Relaxed structures from a DFT study of an adlayer of atomic Mo on Si-terminated hexagonal MoSi2(10-11)

They can include metastable forms and reference structures, such as a clean host or a free molecule. Learned potentials proposed many of the starting structures, and made any amorphous part.

A slab (Mo19Si42), relaxed in rev-vdW-DF2 with the first 27 atoms held:
61
Lattice="10.3614 0 0 -1.1248 10.3002 0 0 0 22.5" pbc="T T F"
Si 4.466 0.665 6
Si 9.451 2.389 6.018
Si 7.545 4.098 6
Si 2.169 5.822 6.018
Si 0.262 7.532 6
Si 5.248 9.255 6.018
Si 1.502 1.751 6.596
Si 4.58 5.184 6.596
Si 7.659 8.617 6.596
Si 7.383 1.099 7.139
Mo 5.476 2.832 7.148
Si 0.1 4.532 7.139
Mo 8.555 6.265 7.148
Si 3.179 7.965 7.139
Mo 1.273 9.699 7.148
Mo 9.818 0.487 7.717
Mo 2.536 3.92 7.717
Mo 5.614 7.354 7.717
Si 3.408 1.566 8.296
Mo 8.417 3.292 8.287
Si 6.487 4.999 8.296
Mo 1.134 6.726 8.287
Si -0.796 8.433 8.296
Mo 4.213 10.159 8.287
Si 0.491 2.657 8.839
Si 3.57 6.09 8.839
Si 6.649 9.524 8.839
Si 1.397 0.369 9.37
Si 6.364 2.107 9.437
Si 4.463 3.809 9.375
Si 9.412 5.532 9.422
Si 7.547 7.244 9.379
Si 2.17 8.965 9.405
Si 8.778 1.496 10.102
Si 1.462 4.911 10.105
Si 4.578 8.332 10.064
Mo 2.319 2.552 10.509
Mo 5.434 5.986 10.468
Mo 8.501 9.438 10.493
Si 4.294 0.828 10.562
Si 7.349 4.245 10.619
Si 0.071 7.701 10.586
Mo 6.726 0.161 11.167
Mo 2.505 7.053 11.156
Mo 9.753 3.596 11.304
Mo 5.234 3.063 11.612
Mo 8.333 6.511 11.637
Mo 1.113 9.852 11.579
Si 3.351 4.711 11.833
Si 6.469 8.151 11.836
Si 0.464 1.196 11.884
Si 3.505 9.249 12.206
Si 0.375 5.893 12.26
Si 7.508 2.345 12.379
Si 3.325 1.6 12.792
Si 6.282 5.181 12.825
Si 4.53 6.847 12.813
Si 9.381 8.66 12.824
Si 8.779 0.185 12.884
Si 1.637 3.355 12.957
Mo 9.66 2.55 13.511

A slab (Mo19Si42), relaxed in rev-vdW-DF2 with the first 27 atoms held:
61
Lattice="10.3614 0 0 -1.1248 10.3002 0 0 0 22.5" pbc="T T F"
Si 4.466 0.665 6
Si 9.451 2.389 6.018
Si 7.545 4.098 6
Si 2.169 5.822 6.018
Si 0.262 7.532 6
Si 5.248 9.255 6.018
Si 1.502 1.751 6.596
Si 4.58 5.184 6.596
Si 7.659 8.617 6.596
Si 7.383 1.099 7.139
Mo 5.476 2.832 7.148
Si 0.1 4.532 7.139
Mo 8.555 6.265 7.148
Si 3.179 7.965 7.139
Mo 1.273 9.699 7.148
Mo 9.818 0.487 7.717
Mo 2.536 3.92 7.717
Mo 5.614 7.354 7.717
Si 3.408 1.566 8.296
Mo 8.417 3.292 8.287
Si 6.487 4.999 8.296
Mo 1.134 6.726 8.287
Si -0.796 8.433 8.296
Mo 4.213 10.159 8.287
Si 0.491 2.657 8.839
Si 3.57 6.09 8.839
Si 6.649 9.524 8.839
Si 1.381 0.376 9.378
Si 6.364 2.104 9.399
Si 4.467 3.816 9.387
Si 9.475 5.507 9.406
Si 7.57 7.215 9.356
Si 2.128 8.967 9.424
Si 8.771 1.47 10.071
Si 1.513 4.907 10.08
Si 4.5 8.339 10.056
Mo 2.344 2.551 10.481
Mo 5.483 6.007 10.547
Mo 8.493 9.394 10.496
Si 4.237 0.811 10.566
Si 7.376 4.229 10.559
Si 0.088 7.675 10.601
Mo 6.663 0.252 11.13
Mo 9.797 3.598 11.181
Mo 2.535 7.044 11.196
Si 6.452 8.269 11.524
Mo 5.255 3.017 11.618
Mo 8.366 6.431 11.637
Mo 1.032 9.902 11.626
Si 0.296 1.242 11.866
Si 3.354 4.667 11.875
Si 7.697 2.384 12.239
Si 0.399 5.806 12.238
Si 3.428 9.331 12.279
Si 3.187 1.71 12.818
Si 1.491 3.444 12.858
Si 6.174 4.848 12.927
Si 4.377 7.006 12.934
Si 9.345 8.586 12.871
Si 7.529 10.239 12.863
Mo 6.732 7.055 13.521

A slab (Mo22Si42), relaxed in rev-vdW-DF2 with the first 27 atoms held:
64
Lattice="10.3614 0 0 -1.1248 10.3002 0 0 0 22.5" pbc="T T F"
Si 4.466 0.665 6
Si 9.451 2.389 6.018
Si 7.545 4.098 6
Si 2.169 5.822 6.018
Si 0.262 7.532 6
Si 5.248 9.255 6.018
Si 1.502 1.751 6.596
Si 4.58 5.184 6.596
Si 7.659 8.617 6.596
Si 7.383 1.099 7.139
Mo 5.476 2.832 7.148
Si 0.1 4.532 7.139
Mo 8.555 6.265 7.148
Si 3.179 7.965 7.139
Mo 1.273 9.699 7.148
Mo 9.818 0.487 7.717
Mo 2.536 3.92 7.717
Mo 5.614 7.354 7.717
Si 3.408 1.566 8.296
Mo 8.417 3.292 8.287
Si 6.487 4.999 8.296
Mo 1.134 6.726 8.287
Si -0.796 8.433 8.296
Mo 4.213 10.159 8.287
Si 0.491 2.657 8.839
Si 3.57 6.09 8.839
Si 6.649 9.524 8.839
Si 1.397 0.359 9.356
Si 6.34 2.046 9.397
Si 4.456 3.801 9.368
Si 9.468 5.546 9.38
Si 7.547 7.224 9.357
Si 2.155 8.94 9.413
Si 8.696 1.452 10.037
Si 1.474 4.884 10.043
Si 4.554 8.311 10.069
Si 7.34 4.178 10.459
Mo 8.506 9.404 10.508
Si 4.215 0.764 10.555
Mo 5.475 5.949 10.58
Si 0.105 7.696 10.565
Mo 2.32 2.525 10.656
Mo 6.682 0.143 11.142
Mo 9.759 3.682 11.095
Mo 2.548 7.016 11.151
Mo 5.359 2.973 11.599
Mo 8.412 6.458 11.623
Mo 0.995 9.862 11.608
Si 0.176 1.289 11.686
Si 6.484 8.187 11.659
Si 3.357 4.655 11.861
Si 0.444 5.894 12.254
Si 3.362 9.122 12.315
Si 8.698 0.046 12.865
Si 1.18 3.64 12.905
Mo 7.726 4.017 12.866
Si 4.377 6.873 12.937
Si 9.303 8.577 12.888
Mo 4.356 1.121 13.047
Si 6.883 1.633 13.244
Si 1.905 1.376 13.405
Si 5.298 4.685 13.418
Mo 6.76 6.696 13.546
Mo 9.42 2.369 13.681

A slab (Mo22Si42), relaxed in rev-vdW-DF2 with the first 27 atoms held:
64
Lattice="10.3614 0 0 -1.1248 10.3002 0 0 0 22.5" pbc="T T F"
Si 4.466 0.665 6
Si 9.451 2.389 6.018
Si 7.545 4.098 6
Si 2.169 5.822 6.018
Si 0.262 7.532 6
Si 5.248 9.255 6.018
Si 1.502 1.751 6.596
Si 4.58 5.184 6.596
Si 7.659 8.617 6.596
Si 7.383 1.099 7.139
Mo 5.476 2.832 7.148
Si 0.1 4.532 7.139
Mo 8.555 6.265 7.148
Si 3.179 7.965 7.139
Mo 1.273 9.699 7.148
Mo 9.818 0.487 7.717
Mo 2.536 3.92 7.717
Mo 5.614 7.354 7.717
Si 3.408 1.566 8.296
Mo 8.417 3.292 8.287
Si 6.487 4.999 8.296
Mo 1.134 6.726 8.287
Si -0.796 8.433 8.296
Mo 4.213 10.159 8.287
Si 0.491 2.657 8.839
Si 3.57 6.09 8.839
Si 6.649 9.524 8.839
Si 4.452 3.804 9.333
Si 1.394 0.349 9.352
Si 6.377 2.043 9.38
Si 9.449 5.574 9.398
Si 7.537 7.223 9.376
Si 2.159 8.939 9.405
Si 8.706 1.456 10.047
Si 1.454 4.888 10.041
Si 4.56 8.303 10.099
Si 4.227 0.727 10.548
Si 7.338 4.175 10.473
Mo 8.502 9.423 10.502
Mo 2.33 2.517 10.639
Mo 5.442 5.92 10.605
Si 0.1 7.711 10.563
Mo 9.772 3.68 11.079
Mo 2.514 7.04 11.136
Mo 6.693 0.117 11.182
Mo 5.323 2.945 11.534
Mo 8.435 6.514 11.633
Mo 1.02 9.886 11.608
Si 0.193 1.3 11.69
Si 6.48 8.155 11.739
Si 3.309 4.621 11.808
Si 0.452 5.907 12.261
Si 3.402 9.144 12.312
Si 9.398 8.651 12.808
Si 8.713 0.097 12.899
Si 1.158 3.665 12.922
Mo 7.691 4.062 12.897
Si 4.163 6.533 13.024
Mo 4.351 1.206 13.054
Si 6.833 1.718 13.323
Si 6.502 6.273 13.268
Si 1.933 1.445 13.412
Mo 9.388 2.427 13.65
Mo 5.037 4.172 13.616

A slab (Mo22Si42), relaxed in rev-vdW-DF2 with the first 27 atoms held:
64
Lattice="10.3614 0 0 -1.1248 10.3002 0 0 0 22.5" pbc="T T F"
Si 4.466 0.665 6
Si 9.451 2.389 6.018
Si 7.545 4.098 6
Si 2.169 5.822 6.018
Si 0.262 7.532 6
Si 5.248 9.255 6.018
Si 1.502 1.751 6.596
Si 4.58 5.184 6.596
Si 7.659 8.617 6.596
Si 7.383 1.099 7.139
Mo 5.476 2.832 7.148
Si 0.1 4.532 7.139
Mo 8.555 6.265 7.148
Si 3.179 7.965 7.139
Mo 1.273 9.699 7.148
Mo 9.818 0.487 7.717
Mo 2.536 3.92 7.717
Mo 5.614 7.354 7.717
Si 3.408 1.566 8.296
Mo 8.417 3.292 8.287
Si 6.487 4.999 8.296
Mo 1.134 6.726 8.287
Si -0.796 8.433 8.296
Mo 4.213 10.159 8.287
Si 0.491 2.657 8.839
Si 3.57 6.09 8.839
Si 6.649 9.524 8.839
Si 1.398 0.35 9.348
Si 6.357 2.088 9.425
Si 4.455 3.794 9.398
Si 9.455 5.561 9.403
Si 7.538 7.232 9.362
Si 2.156 8.942 9.404
Si 8.706 1.462 10.049
Si 1.491 4.882 10.084
Si 4.543 8.343 10.105
Si 4.245 0.764 10.537
Si 7.368 4.257 10.498
Mo 5.394 5.99 10.518
Mo 8.516 9.416 10.477
Mo 2.358 2.506 10.637
Si 0.073 7.664 10.578
Mo 9.793 3.643 11.107
Mo 2.495 7.019 11.115
Mo 6.709 0.131 11.16
Mo 8.344 6.493 11.611
Mo 1.027 9.847 11.591
Si 0.238 1.254 11.654
Mo 5.472 3.064 11.658
Si 6.479 8.138 11.776
Si 3.439 4.568 11.917
Si 0.334 5.893 12.326
Si 3.459 9.06 12.389
Si 8.723 0.056 12.831
Si 9.351 8.596 12.813
Si 1.285 3.599 12.91
Mo 7.977 3.781 12.914
Si 6.192 5.472 12.893
Mo 4.344 1.103 12.972
Si 4.27 6.85 13.011
Si 6.814 1.586 13.358
Si 1.911 1.306 13.453
Mo 9.6 2.237 13.718
Mo 2.24 5.692 13.743

A slab (Mo22Si42), relaxed in rev-vdW-DF2 with the first 27 atoms held:
64
Lattice="10.3614 0 0 -1.1248 10.3002 0 0 0 22.5" pbc="T T F"
Si 4.466 0.665 6
Si 9.451 2.389 6.018
Si 7.545 4.098 6
Si 2.169 5.822 6.018
Si 0.262 7.532 6
Si 5.248 9.255 6.018
Si 1.502 1.751 6.596
Si 4.58 5.184 6.596
Si 7.659 8.617 6.596
Si 7.383 1.099 7.139
Mo 5.476 2.832 7.148
Si 0.1 4.532 7.139
Mo 8.555 6.265 7.148
Si 3.179 7.965 7.139
Mo 1.273 9.699 7.148
Mo 9.818 0.487 7.717
Mo 2.536 3.92 7.717
Mo 5.614 7.354 7.717
Si 3.408 1.566 8.296
Mo 8.417 3.292 8.287
Si 6.487 4.999 8.296
Mo 1.134 6.726 8.287
Si -0.796 8.433 8.296
Mo 4.213 10.159 8.287
Si 0.491 2.657 8.839
Si 3.57 6.09 8.839
Si 6.649 9.524 8.839
Si 7.553 7.252 9.333
Si 1.377 0.369 9.384
Si 6.364 2.119 9.392
Si 4.458 3.793 9.36
Si 9.444 5.556 9.395
Si 2.14 8.917 9.438
Si 8.775 1.487 10.118
Si 1.448 4.87 10.089
Si 4.543 8.336 10.097
Si 4.241 0.772 10.47
Mo 5.45 5.988 10.525
Mo 8.49 9.437 10.49
Mo 2.342 2.533 10.594
Si 7.337 4.239 10.561
Si 0.07 7.683 10.569
Mo 6.703 0.211 11.164
Mo 9.707 3.668 11.152
Mo 2.497 6.953 11.194
Mo 5.319 3.067 11.6
Mo 8.372 6.494 11.579
Mo 1.091 9.837 11.634
Si 3.411 4.716 11.687
Si 6.493 8.143 11.755
Si 0.387 1.236 11.885
Si 7.582 2.371 12.414
Si 0.461 5.946 12.411
Si 9.377 8.618 12.797
Mo 4.376 0.705 12.868
Si 6.335 5.181 12.885
Si 4.592 7.001 12.893
Si 2.76 8.607 13.042
Si 7.569 10.282 12.981
Si 1.091 3.468 13.109
Si 3.34 2.938 13.327
Mo 8.938 4.576 13.359
Mo 5.12 9.488 13.476
Mo 9.528 2.187 13.848

A slab (Mo24Si42), relaxed in rev-vdW-DF2 with the first 27 atoms held:
66
Lattice="10.3614 0 0 -1.1248 10.3002 0 0 0 22.5" pbc="T T F"
Si 4.466 0.665 6
Si 9.451 2.389 6.018
Si 7.545 4.098 6
Si 2.169 5.822 6.018
Si 0.262 7.532 6
Si 5.248 9.255 6.018
Si 1.502 1.751 6.596
Si 4.58 5.184 6.596
Si 7.659 8.617 6.596
Si 7.383 1.099 7.139
Mo 5.476 2.832 7.148
Si 0.1 4.532 7.139
Mo 8.555 6.265 7.148
Si 3.179 7.965 7.139
Mo 1.273 9.699 7.148
Mo 9.818 0.487 7.717
Mo 2.536 3.92 7.717
Mo 5.614 7.354 7.717
Si 3.408 1.566 8.296
Mo 8.417 3.292 8.287
Si 6.487 4.999 8.296
Mo 1.134 6.726 8.287
Si -0.796 8.433 8.296
Mo 4.213 10.159 8.287
Si 0.491 2.657 8.839
Si 3.57 6.09 8.839
Si 6.649 9.524 8.839
Si 4.477 3.79 9.348
Si 1.409 0.358 9.35
Si 6.343 2.071 9.43
Si 9.415 5.554 9.389
Si 7.536 7.247 9.371
Si 2.172 8.962 9.391
Si 8.685 1.487 10.056
Si 1.417 4.851 10.06
Si 4.579 8.339 10.088
Si 7.347 4.233 10.519
Mo 5.416 5.985 10.546
Si 0.065 7.689 10.538
Mo 8.525 9.453 10.485
Si 4.258 0.756 10.573
Mo 2.371 2.509 10.599
Mo 2.502 7.043 11.078
Mo 6.708 0.155 11.155
Mo 9.737 3.697 11.243
Si 0.231 1.296 11.588
Si 3.373 4.737 11.559
Mo 8.396 6.485 11.582
Mo 1.013 9.822 11.6
Mo 5.329 3.034 11.667
Si 6.51 8.118 11.856
Si 0.449 5.96 12.247
Si 3.349 9.046 12.379
Si 4.529 7.034 12.772
Si 9.36 8.532 12.808
Si 8.8 0.059 12.853
Mo 7.482 4.15 12.959
Mo 4.392 1.044 13.145
Si 6.997 1.667 13.175
Si 1.855 1.313 13.324
Mo 9.432 2.525 13.493
Mo 3.093 3.423 13.587
Si 5.18 4.981 13.721
Mo 2.494 5.822 13.776
Si 0.535 4.399 14.089
Mo 5.24 2.707 14.639

A slab (Mo24Si42), relaxed in rev-vdW-DF2 with the first 27 atoms held:
66
Lattice="10.3614 0 0 -1.1248 10.3002 0 0 0 22.5" pbc="T T F"
Si 4.466 0.665 6
Si 9.451 2.389 6.018
Si 7.545 4.098 6
Si 2.169 5.822 6.018
Si 0.262 7.532 6
Si 5.248 9.255 6.018
Si 1.502 1.751 6.596
Si 4.58 5.184 6.596
Si 7.659 8.617 6.596
Si 7.383 1.099 7.139
Mo 5.476 2.832 7.148
Si 0.1 4.532 7.139
Mo 8.555 6.265 7.148
Si 3.179 7.965 7.139
Mo 1.273 9.699 7.148
Mo 9.818 0.487 7.717
Mo 2.536 3.92 7.717
Mo 5.614 7.354 7.717
Si 3.408 1.566 8.296
Mo 8.417 3.292 8.287
Si 6.487 4.999 8.296
Mo 1.134 6.726 8.287
Si -0.796 8.433 8.296
Mo 4.213 10.159 8.287
Si 0.491 2.657 8.839
Si 3.57 6.09 8.839
Si 6.649 9.524 8.839
Si 7.541 7.25 9.343
Si 1.398 0.358 9.362
Si 6.341 2.105 9.371
Si 4.458 3.801 9.357
Si 9.451 5.566 9.396
Si 2.157 8.923 9.425
Si 8.725 1.451 10.003
Si 1.471 4.848 10.073
Si 4.566 8.341 10.123
Si 4.251 0.719 10.518
Si 7.349 4.285 10.521
Si 0.053 7.69 10.549
Mo 8.48 9.423 10.528
Mo 2.384 2.499 10.598
Mo 5.448 5.97 10.555
Mo 2.49 6.991 11.124
Mo 6.692 0.26 11.223
Mo 9.742 3.669 11.154
Mo 5.333 3.008 11.587
Mo 8.364 6.484 11.586
Mo 1.025 9.872 11.64
Si 0.206 1.246 11.685
Si 3.352 4.697 11.749
Si 6.466 8.129 11.857
Si 7.777 2.466 12.11
Si 0.471 6.024 12.383
Si 3.042 8.745 12.715
Si 9.382 8.572 12.819
Si 4.573 6.86 12.929
Mo 4.272 0.92 13.006
Si 6.311 5.006 12.963
Si 7.581 10.224 13.06
Mo 9.017 4.582 13.38
Si 1.784 1.472 13.509
Mo 3.589 3.266 13.703
Mo 5.212 9.403 13.708
Mo 9.623 2.177 13.798
Si 1.165 3.867 13.791
Mo 6.475 1.571 13.893

A slab (Mo24Si42), relaxed in rev-vdW-DF2 with the first 27 atoms held:
66
Lattice="10.3614 0 0 -1.1248 10.3002 0 0 0 22.5" pbc="T T F"
Si 4.466 0.665 6
Si 9.451 2.389 6.018
Si 7.545 4.098 6
Si 2.169 5.822 6.018
Si 0.262 7.532 6
Si 5.248 9.255 6.018
Si 1.502 1.751 6.596
Si 4.58 5.184 6.596
Si 7.659 8.617 6.596
Si 7.383 1.099 7.139
Mo 5.476 2.832 7.148
Si 0.1 4.532 7.139
Mo 8.555 6.265 7.148
Si 3.179 7.965 7.139
Mo 1.273 9.699 7.148
Mo 9.818 0.487 7.717
Mo 2.536 3.92 7.717
Mo 5.614 7.354 7.717
Si 3.408 1.566 8.296
Mo 8.417 3.292 8.287
Si 6.487 4.999 8.296
Mo 1.134 6.726 8.287
Si -0.796 8.433 8.296
Mo 4.213 10.159 8.287
Si 0.491 2.657 8.839
Si 3.57 6.09 8.839
Si 6.649 9.524 8.839
Si 4.458 3.78 9.345
Si 1.402 0.36 9.364
Si 6.38 2.079 9.425
Si 9.432 5.555 9.396
Si 7.539 7.233 9.358
Si 2.159 8.952 9.396
Si 8.713 1.448 10.038
Si 1.448 4.871 10.055
Si 4.549 8.328 10.085
Si 4.252 0.741 10.537
Si 7.351 4.222 10.524
Mo 5.4 5.969 10.529
Mo 8.521 9.409 10.493
Mo 2.405 2.512 10.644
Si 0.07 7.671 10.557
Mo 9.801 3.632 11.085
Mo 2.482 7.048 11.094
Mo 6.706 0.133 11.167
Si 3.396 4.761 11.64
Mo 8.34 6.481 11.618
Mo 1.036 9.849 11.609
Si 0.213 1.265 11.676
Mo 5.387 3.091 11.681
Si 6.477 8.131 11.749
Si 0.355 5.936 12.337
Si 3.459 9.053 12.346
Si 9.4 8.537 12.823
Si 7.652 10.257 12.859
Mo 4.39 1.078 13.033
Mo 7.988 3.861 12.972
Si 6.245 5.681 12.981
Si 0.953 3.699 13.077
Si 4.242 6.909 13.067
Si 6.951 1.522 13.277
Si 1.919 1.316 13.428
Mo 3.352 3.417 13.697
Mo 9.505 2.188 13.779
Mo 2.286 5.688 13.842
Mo 5.688 3.451 14.259

A slab (Mo24Si42), relaxed in rev-vdW-DF2 with the first 27 atoms held:
66
Lattice="10.3614 0 0 -1.1248 10.3002 0 0 0 22.5" pbc="T T F"
Si 4.466 0.665 6
Si 9.451 2.389 6.018
Si 7.545 4.098 6
Si 2.169 5.822 6.018
Si 0.262 7.532 6
Si 5.248 9.255 6.018
Si 1.502 1.751 6.596
Si 4.58 5.184 6.596
Si 7.659 8.617 6.596
Si 7.383 1.099 7.139
Mo 5.476 2.832 7.148
Si 0.1 4.532 7.139
Mo 8.555 6.265 7.148
Si 3.179 7.965 7.139
Mo 1.273 9.699 7.148
Mo 9.818 0.487 7.717
Mo 2.536 3.92 7.717
Mo 5.614 7.354 7.717
Si 3.408 1.566 8.296
Mo 8.417 3.292 8.287
Si 6.487 4.999 8.296
Mo 1.134 6.726 8.287
Si -0.796 8.433 8.296
Mo 4.213 10.159 8.287
Si 0.491 2.657 8.839
Si 3.57 6.09 8.839
Si 6.649 9.524 8.839
Si 4.452 3.8 9.323
Si 1.401 0.363 9.37
Si 6.361 2.099 9.37
Si 9.428 5.551 9.415
Si 7.545 7.241 9.371
Si 2.168 8.933 9.424
Si 8.742 1.469 10.056
Si 1.449 4.875 10.07
Si 4.559 8.331 10.115
Si 4.273 0.755 10.495
Mo 5.415 5.965 10.542
Mo 8.506 9.425 10.502
Mo 2.385 2.515 10.598
Si 7.365 4.248 10.588
Si 0.053 7.658 10.575
Mo 9.778 3.634 11.104
Mo 2.487 6.991 11.09
Mo 6.708 0.194 11.215
Mo 5.333 3.02 11.58
Mo 8.33 6.486 11.605
Si 0.251 1.23 11.709
Si 3.418 4.717 11.677
Mo 1.054 9.836 11.657
Si 6.51 8.131 11.855
Si 7.79 2.401 12.31
Si 0.35 5.931 12.362
Si 9.334 8.566 12.803
Mo 4.27 0.745 12.949
Si 1.112 3.701 12.929
Si 4.512 6.972 12.871
Si 6.292 5.137 12.956
Si 8.72 0.032 13.155
Si 2.61 8.467 13.226
Mo 5.088 9.54 13.462
Si 1.76 1.279 13.634
Mo 3.433 3.281 13.694
Mo 2.41 5.833 13.748
Mo 9.746 2.203 13.813
Mo 5.749 2.633 13.98

A slab (Mo26Si42), relaxed in rev-vdW-DF2 with the first 27 atoms held:
68
Lattice="10.3614 0 0 -1.1248 10.3002 0 0 0 22.5" pbc="T T F"
Si 4.466 0.665 6
Si 9.451 2.389 6.018
Si 7.545 4.098 6
Si 2.169 5.822 6.018
Si 0.262 7.532 6
Si 5.248 9.255 6.018
Si 1.502 1.751 6.596
Si 4.58 5.184 6.596
Si 7.659 8.617 6.596
Si 7.383 1.099 7.139
Mo 5.476 2.832 7.148
Si 0.1 4.532 7.139
Mo 8.555 6.265 7.148
Si 3.179 7.965 7.139
Mo 1.273 9.699 7.148
Mo 9.818 0.487 7.717
Mo 2.536 3.92 7.717
Mo 5.614 7.354 7.717
Si 3.408 1.566 8.296
Mo 8.417 3.292 8.287
Si 6.487 4.999 8.296
Mo 1.134 6.726 8.287
Si -0.796 8.433 8.296
Mo 4.213 10.159 8.287
Si 0.491 2.657 8.839
Si 3.57 6.09 8.839
Si 6.649 9.524 8.839
Si 4.457 3.799 9.323
Si 7.538 7.247 9.338
Si 1.402 0.359 9.376
Si 6.359 2.096 9.367
Si 9.425 5.556 9.414
Si 2.16 8.928 9.426
Si 8.75 1.463 10.041
Si 1.454 4.872 10.068
Si 4.554 8.325 10.112
Si 4.279 0.747 10.497
Mo 5.439 5.959 10.549
Mo 8.511 9.418 10.503
Mo 2.397 2.503 10.613
Si 7.349 4.241 10.565
Si 0.048 7.644 10.592
Mo 9.768 3.632 11.107
Mo 2.487 6.994 11.096
Mo 6.71 0.209 11.223
Mo 5.33 3.019 11.571
Mo 8.308 6.496 11.585
Si 0.238 1.197 11.726
Si 3.411 4.711 11.693
Mo 1.066 9.833 11.668
Si 6.5 8.163 11.837
Si 7.785 2.378 12.286
Si 0.299 5.959 12.462
Si 1.194 3.655 12.847
Si 4.504 7.054 12.827
Si 9.297 8.591 12.83
Mo 4.302 0.719 12.955
Si 6.038 5.122 13.079
Si 8.666 0.032 13.196
Si 2.552 8.428 13.278
Mo 5.068 9.524 13.509
Si 1.839 1.331 13.617
Mo 8.684 4.633 13.599
Mo 9.748 2.29 13.809
Mo 3.536 3.281 13.759
Mo 2.371 5.792 13.815
Mo 5.828 2.558 13.991
Mo 0.164 4.889 14.86

A slab (Mo26Si42), relaxed in rev-vdW-DF2 with the first 27 atoms held:
68
Lattice="10.3614 0 0 -1.1248 10.3002 0 0 0 22.5" pbc="T T F"
Si 4.466 0.665 6
Si 9.451 2.389 6.018
Si 7.545 4.098 6
Si 2.169 5.822 6.018
Si 0.262 7.532 6
Si 5.248 9.255 6.018
Si 1.502 1.751 6.596
Si 4.58 5.184 6.596
Si 7.659 8.617 6.596
Si 7.383 1.099 7.139
Mo 5.476 2.832 7.148
Si 0.1 4.532 7.139
Mo 8.555 6.265 7.148
Si 3.179 7.965 7.139
Mo 1.273 9.699 7.148
Mo 9.818 0.487 7.717
Mo 2.536 3.92 7.717
Mo 5.614 7.354 7.717
Si 3.408 1.566 8.296
Mo 8.417 3.292 8.287
Si 6.487 4.999 8.296
Mo 1.134 6.726 8.287
Si -0.796 8.433 8.296
Mo 4.213 10.159 8.287
Si 0.491 2.657 8.839
Si 3.57 6.09 8.839
Si 6.649 9.524 8.839
Si 4.468 3.795 9.328
Si 7.543 7.246 9.344
Si 1.401 0.359 9.368
Si 6.367 2.098 9.368
Si 9.423 5.556 9.415
Si 2.155 8.948 9.401
Si 8.732 1.466 10.031
Si 1.436 4.86 10.058
Si 4.566 8.316 10.07
Mo 8.488 9.419 10.527
Si 4.271 0.772 10.577
Mo 2.399 2.504 10.604
Si 7.357 4.237 10.576
Mo 5.44 5.964 10.569
Si 0.081 7.652 10.583
Mo 6.701 0.195 11.116
Mo 9.762 3.627 11.11
Mo 2.516 6.989 11.127
Mo 5.356 3.027 11.579
Si 3.418 4.702 11.629
Mo 8.322 6.503 11.587
Mo 1.048 9.867 11.61
Si 0.241 1.224 11.719
Si 6.453 8.142 11.87
Si 7.717 2.325 12.313
Si 3.311 8.985 12.277
Si 0.341 5.938 12.472
Si 9.409 8.541 12.795
Si 1.161 3.594 12.874
Si 8.7 0.008 12.979
Si 6.142 5.15 12.985
Si 4.477 7.033 13.09
Mo 4.622 0.949 13.202
Si 1.96 1.305 13.549
Mo 8.7 4.595 13.575
Mo 3.51 3.366 13.722
Mo 5.257 9.509 13.706
Mo 9.695 2.248 13.817
Mo 2.422 5.611 13.85
Mo 5.914 2.758 14.16
Mo 0.156 4.81 14.871

A slab (Mo28Si42), relaxed in rev-vdW-DF2 with the first 27 atoms held:
70
Lattice="10.3614 0 0 -1.1248 10.3002 0 0 0 22.5" pbc="T T F"
Si 4.466 0.665 6
Si 9.451 2.389 6.018
Si 7.545 4.098 6
Si 2.169 5.822 6.018
Si 0.262 7.532 6
Si 5.248 9.255 6.018
Si 1.502 1.751 6.596
Si 4.58 5.184 6.596
Si 7.659 8.617 6.596
Si 7.383 1.099 7.139
Mo 5.476 2.832 7.148
Si 0.1 4.532 7.139
Mo 8.555 6.265 7.148
Si 3.179 7.965 7.139
Mo 1.273 9.699 7.148
Mo 9.818 0.487 7.717
Mo 2.536 3.92 7.717
Mo 5.614 7.354 7.717
Si 3.408 1.566 8.296
Mo 8.417 3.292 8.287
Si 6.487 4.999 8.296
Mo 1.134 6.726 8.287
Si -0.796 8.433 8.296
Mo 4.213 10.159 8.287
Si 0.491 2.657 8.839
Si 3.57 6.09 8.839
Si 6.649 9.524 8.839
Si 1.397 0.379 9.331
Si 7.558 7.205 9.345
Si 6.348 2.09 9.404
Si 4.462 3.801 9.377
Si 9.436 5.497 9.402
Si 2.184 8.985 9.391
Si 8.744 1.496 10.089
Si 1.432 4.898 10.084
Si 4.539 8.272 10.061
Si 0.094 7.644 10.455
Mo 8.537 9.399 10.484
Si 4.279 0.829 10.573
Mo 2.32 2.542 10.575
Si 7.34 4.167 10.576
Mo 5.48 5.934 10.591
Mo 6.705 0.151 11.09
Mo 2.499 7.108 11.123
Mo 9.752 3.639 11.246
Mo 5.227 3.023 11.631
Si 6.462 8.103 11.647
Mo 1.117 9.896 11.607
Mo 8.429 6.435 11.658
Si 0.352 1.291 11.76
Si 3.267 4.705 11.772
Si 3.558 9.237 12.298
Si 0.543 6.309 12.403
Si 7.456 2.1 12.514
Si 8.659 0.032 12.647
Si -0.897 8.785 12.687
Si 3.36 1.662 12.903
Mo 7.331 4.486 13.099
Si 1.496 3.196 13.252
Si 4.856 4.932 13.593
Mo 9.788 4.63 13.741
Mo 6.625 6.924 13.825
Mo 1.397 8.368 13.76
Mo 9.584 1.983 13.867
Mo 2.322 5.553 13.912
Si 3.902 7.435 13.935
Mo 5.653 9.212 13.872
Mo 1.36 0.406 14.178
Mo 9.203 7.074 14.338
Mo 8.42 9.558 14.75
